Relaxed structures: I-42d ZnCN2(100) on P42/mnm GeO2(101)

1 cell of ZnCN2(100) on 2 of GeO2(101), with [001] along [10-1]; the film is strained by +1.2% and −3.5% in the plane and +2.8% along its normal. The learned potential PET-MAD placed the film on the substrate, for up to three pairs of terminations. DFT then relaxed up to 6 Å on each side of the interface, with the rest of the substrate held and the rest of the film rigid, and the same atoms of each slab alone.

The interface (20 C, 32 Ge, 40 N, 64 O and 20 Zn atoms), relaxed in r2SCAN+rVV10:
176
Lattice="0 5.2558 0 -8.7991 0 0 0 0 57.6" pbc="T T F"
O -8.069 1.678 7.217
O -3.669 1.678 7.217
O -7.333 4.305 7.218
O -2.934 4.305 7.218
Ge -8.42 0.202 8.09
Ge -4.02 0.202 8.09
Ge -6.985 2.829 8.09
Ge -2.585 2.829 8.09
O -5.823 1.628 8.773
O -1.423 1.628 8.773
O -5.18 4.257 8.778
O -0.781 4.257 8.778
O -7.878 0.387 9.815
O -3.478 0.387 9.815
O -7.521 3.014 9.815
O -3.121 3.014 9.815
Ge -6.556 1.548 10.502
Ge -2.156 1.548 10.502
Ge -4.444 4.176 10.504
Ge -0.044 4.176 10.504
O -5.72 0.058 11.252
O -1.32 0.058 11.252
O -5.28 2.686 11.253
O -0.88 2.686 11.253
O -7.451 1.473 12.173
O -3.052 1.473 12.173
O -7.947 4.1 12.172
O -3.547 4.1 12.172
Ge -4.4 2.609 12.913
Ge 0 2.609 12.913
Ge -6.599 5.237 12.913
Ge -2.2 5.237 12.913
O -5.255 1.106 13.648
O -0.856 1.106 13.648
O -5.744 3.734 13.648
O -1.344 3.734 13.648
O -7.943 2.539 14.585
O -3.544 2.539 14.585
O -7.455 5.167 14.585
O -3.055 5.167 14.585
Ge -4.4 1.036 15.32
Ge 0 1.036 15.32
Ge -6.599 3.664 15.32
Ge -2.2 3.664 15.32
O -5.744 2.161 16.055
O -1.344 2.161 16.055
O -5.255 4.789 16.055
O -0.856 4.789 16.055
O -7.943 0.966 16.992
O -3.544 0.966 16.992
O -7.455 3.594 16.992
O -3.055 3.594 16.992
Ge -6.599 2.091 17.727
Ge -2.2 2.091 17.727
Ge -4.4 4.719 17.727
Ge 0 4.719 17.727
O -5.744 0.588 18.462
O -1.344 0.588 18.462
O -5.255 3.216 18.462
O -0.856 3.216 18.462
O -7.455 2.021 19.398
O -3.055 2.021 19.398
O -7.943 4.649 19.398
O -3.544 4.649 19.398
Ge -6.599 0.518 20.134
Ge -2.2 0.518 20.134
Ge -4.4 3.146 20.134
Ge 0 3.146 20.134
O -0.836 1.641 20.864
O -5.256 1.657 20.884
O -5.76 4.265 20.869
O -1.36 4.265 20.856
O -7.452 0.445 21.81
O -3.068 0.462 21.791
O -7.928 3.077 21.806
O -3.545 3.087 21.805
Ge -8.742 1.574 22.541
Ge -2.231 4.213 22.514
Ge -4.385 1.603 22.557
Ge -6.635 4.192 22.566
O -5.263 0.074 23.196
O -0.89 0.084 23.204
O -1.31 2.712 23.197
O -5.75 2.703 23.288
O -3.503 1.474 24.238
O -3.034 4.107 24.225
O -7.966 1.475 24.272
O -7.464 4.145 24.292
Ge -4.511 5.174 24.829
Ge -1.967 2.595 24.881
Ge -0.248 5.248 24.895
Ge -6.463 2.66 25.04
O -5.624 1.114 25.667
O -5.155 3.809 25.735
O -0.9 3.81 25.726
O -1.381 1.159 25.751
N -7.316 2.613 26.829
C -7.479 3.691 27.369
Zn -6.264 0.969 27.496
N -7.625 4.801 27.869
N -5.051 1.323 28.913
C -4.551 2.453 29.098
N -4.024 3.508 29.283
Zn -8.702 5.16 29.413
Zn -4.564 5.137 30.086
N -8.455 1.566 30.309
C -0.242 2.634 30.278
N -0.797 3.723 30.331
N -6.263 5.024 31.308
N -3.106 0.211 31.433
Zn -7.216 1.355 31.948
Zn -2.05 3.907 31.926
C -6.242 3.967 31.919
C -3.067 1.292 31.995
N -6.17 2.9 32.512
N -3.07 2.371 32.569
N -8.552 1.135 33.434
N -0.713 4.161 33.428
C -0.232 0.02 33.478
Zn -4.637 2.655 33.789
Zn -0.23 2.65 34.569
C -4.634 0.028 34.767
N -5.263 1.075 34.78
N -4.005 4.233 34.784
N -1.853 2.39 35.762
N -7.407 2.914 35.758
Zn -6.435 1.325 36.393
C -1.805 1.333 36.368
C -7.452 3.972 36.37
Zn -2.833 3.974 36.395
N -1.723 0.263 36.945
N -7.539 5.041 36.955
N -5.112 1.533 37.897
C -4.632 2.648 37.947
N -4.152 3.762 37.904
Zn -0.237 0.027 38.258
Zn -4.63 0.022 39.038
C -0.234 2.655 39.237
N -0.863 3.702 39.249
N -8.405 1.605 39.253
N -3.007 0.286 40.228
N -6.252 5.018 40.231
C -3.053 1.344 40.839
C -6.205 3.96 40.837
Zn -7.232 1.347 40.864
Zn -2.035 3.953 40.862
N -3.14 2.413 41.424
N -6.123 2.89 41.414
C -0.232 0.02 42.416
N -8.552 1.135 42.373
N -0.713 4.161 42.366
Zn -4.637 2.655 42.727
Zn -0.23 2.65 43.507
C -4.634 0.028 43.706
N -5.263 1.075 43.718
N -4.005 4.233 43.722
N -1.79 2.392 44.727
N -7.512 2.883 44.792
Zn -6.491 1.298 45.274
C -1.798 1.33 45.326
Zn -2.791 3.962 45.312
C -7.466 3.944 45.392
N -1.776 0.265 45.916
N -7.458 5.006 45.994
N -5.176 1.495 46.829
N -4.074 3.667 46.846
C -4.609 2.569 46.877
Zn -0.32 5.152 47.252
Zn -4.952 5.09 47.766
N -0.828 3.474 47.979
C -0.315 2.433 48.237
N -8.629 1.305 48.488
N -5.896 4.979 49.402
Zn -7.062 1.248 49.553
C -6.17 3.856 49.885
N -6.408 2.803 50.386

The strained slab of I-42d ZnCN2(100) alone (20 C, 40 N and 20 Zn atoms), relaxed in r2SCAN+rVV10:
80
Lattice="0 5.2558 0 -8.7991 0 0 0 0 38.4" pbc="T T F"
N -7.287 2.749 7.42
C -7.485 3.806 7.932
Zn -6.583 1.215 8.255
N -7.729 4.938 8.422
N -5.033 1.29 9.354
C -4.559 2.422 9.618
N -4.058 3.473 9.867
Zn -8.73 5.095 10.017
Zn -4.577 5.141 10.602
N -8.48 1.513 10.928
C -0.27 2.579 10.89
N -0.831 3.667 10.931
N -6.224 5.047 11.889
N -3.105 0.221 11.954
C -3.086 1.289 12.54
Zn -7.22 1.353 12.539
Zn -2.084 3.904 12.502
C -6.229 3.983 12.49
N -3.101 2.358 13.137
N -6.185 2.913 13.082
N -8.573 1.126 14.008
N -0.734 4.153 14.002
C -0.253 0.011 14.052
Zn -4.658 2.646 14.363
Zn -0.251 2.641 15.143
C -4.655 0.019 15.341
N -5.284 1.066 15.354
N -4.026 4.224 15.357
N -1.874 2.381 16.335
N -7.428 2.905 16.332
C -1.827 1.324 16.942
C -7.473 3.963 16.943
Zn -6.456 1.317 16.967
Zn -2.854 3.966 16.969
N -1.744 0.254 17.519
N -7.56 5.032 17.529
N -5.133 1.525 18.471
C -4.653 2.639 18.521
N -4.173 3.754 18.477
Zn -0.259 0.018 18.832
Zn -4.651 0.013 19.612
N -8.426 1.596 19.826
C -0.255 2.647 19.811
N -0.884 3.694 19.823
N -3.028 0.278 20.801
N -6.273 5.009 20.805
Zn -7.253 1.338 21.438
C -3.074 1.335 21.413
Zn -2.056 3.945 21.436
C -6.226 3.952 21.411
N -3.161 2.404 21.998
N -6.144 2.882 21.988
N -8.573 1.126 22.947
N -0.734 4.153 22.94
C -0.253 0.011 22.99
Zn -4.658 2.646 23.301
Zn -0.251 2.641 24.081
C -4.655 0.019 24.28
N -5.284 1.066 24.292
N -4.026 4.224 24.296
N -1.811 2.383 25.301
N -7.533 2.874 25.366
Zn -6.512 1.289 25.848
C -1.819 1.322 25.9
Zn -2.812 3.954 25.886
C -7.487 3.935 25.966
N -1.797 0.257 26.49
N -7.479 4.997 26.568
N -5.197 1.486 27.402
N -4.096 3.658 27.42
C -4.63 2.561 27.451
Zn -0.341 5.144 27.826
Zn -4.973 5.082 28.34
N -0.849 3.465 28.552
C -0.336 2.424 28.811
N -8.65 1.297 29.062
N -5.917 4.971 29.976
Zn -7.083 1.239 30.127
C -6.192 3.848 30.459
N -6.429 2.794 30.96

The strained slab of I-42d ZnCN2(100) alone (20 C, 40 N and 20 Zn atoms), relaxed in r2SCAN+rVV10:
80
Lattice="0 5.2558 0 -8.7991 0 0 0 0 34.56" pbc="T T F"
N -2.699 2.414 6.597
C -3.373 1.384 6.654
Zn -3.954 3.815 6.686
N -4.095 0.419 6.754
N -5.695 3.659 7.628
N -0.436 4.087 7.832
C -6.088 2.667 8.229
Zn -1.474 2.562 8.29
C -0.573 5.137 8.396
Zn -5.353 0.131 8.527
N -6.462 1.669 8.814
N -0.678 0.969 8.997
N -2.902 2.939 9.757
C -3.413 4.039 9.869
N -3.962 5.135 9.916
Zn -7.955 1.403 10.144
Zn -3.364 1.438 10.937
N -8.367 2.998 11.205
C -7.765 4.059 11.161
N -7.17 5.129 11.164
N -1.759 1.203 12.139
N -5.004 1.727 12.143
C -4.957 2.784 12.749
Zn -5.984 0.142 12.776
C -1.804 0.145 12.751
Zn -0.787 2.792 12.774
N -4.875 3.854 13.326
N -1.891 4.332 13.336
N -7.303 0.355 14.284
C -7.783 1.469 14.328
N -8.264 2.584 14.278
Zn -3.389 4.09 14.639
Zn -7.781 4.095 15.419
N -4.015 0.414 15.63
C -3.386 1.461 15.618
N -2.757 2.512 15.634
N -6.158 3.831 16.608
N -0.605 4.355 16.612
Zn -5.187 0.164 17.243
C -0.557 0.157 17.218
C -6.204 2.773 17.22
Zn -1.585 2.77 17.245
N -0.475 1.226 17.795
N -6.291 1.704 17.805
N -3.864 5.212 18.747
N -2.904 2.982 18.754
C -3.384 4.097 18.797
Zn -7.788 1.462 19.108
Zn -3.382 1.467 19.888
N -8.414 3.042 20.099
C -7.785 4.089 20.087
N -7.156 5.14 20.103
N -1.759 1.203 21.078
N -5.004 1.727 21.081
Zn -5.984 0.142 21.714
C -1.804 0.145 21.689
C -4.957 2.784 21.687
Zn -0.787 2.792 21.712
N -4.875 3.854 22.265
N -1.891 4.332 22.274
N -7.23 0.379 23.267
C -7.789 1.463 23.294
N -8.35 2.549 23.279
Zn -3.392 4.093 23.547
Zn -7.76 4.087 24.376
C -3.382 1.463 24.623
N -3.883 0.355 24.663
N -2.873 2.571 24.65
N -6.27 3.831 25.621
N -0.468 4.357 25.638
Zn -1.505 2.823 26.11
Zn -5.26 0.098 26.161
C -0.879 0.091 26.229
C -5.897 2.817 26.215
N -1.325 1.037 26.842
N -5.489 1.868 26.836
Zn -3.231 1.38 27.834
N -2.586 3.134 27.948
C -3.376 4.058 27.969
N -4.145 5.005 27.951
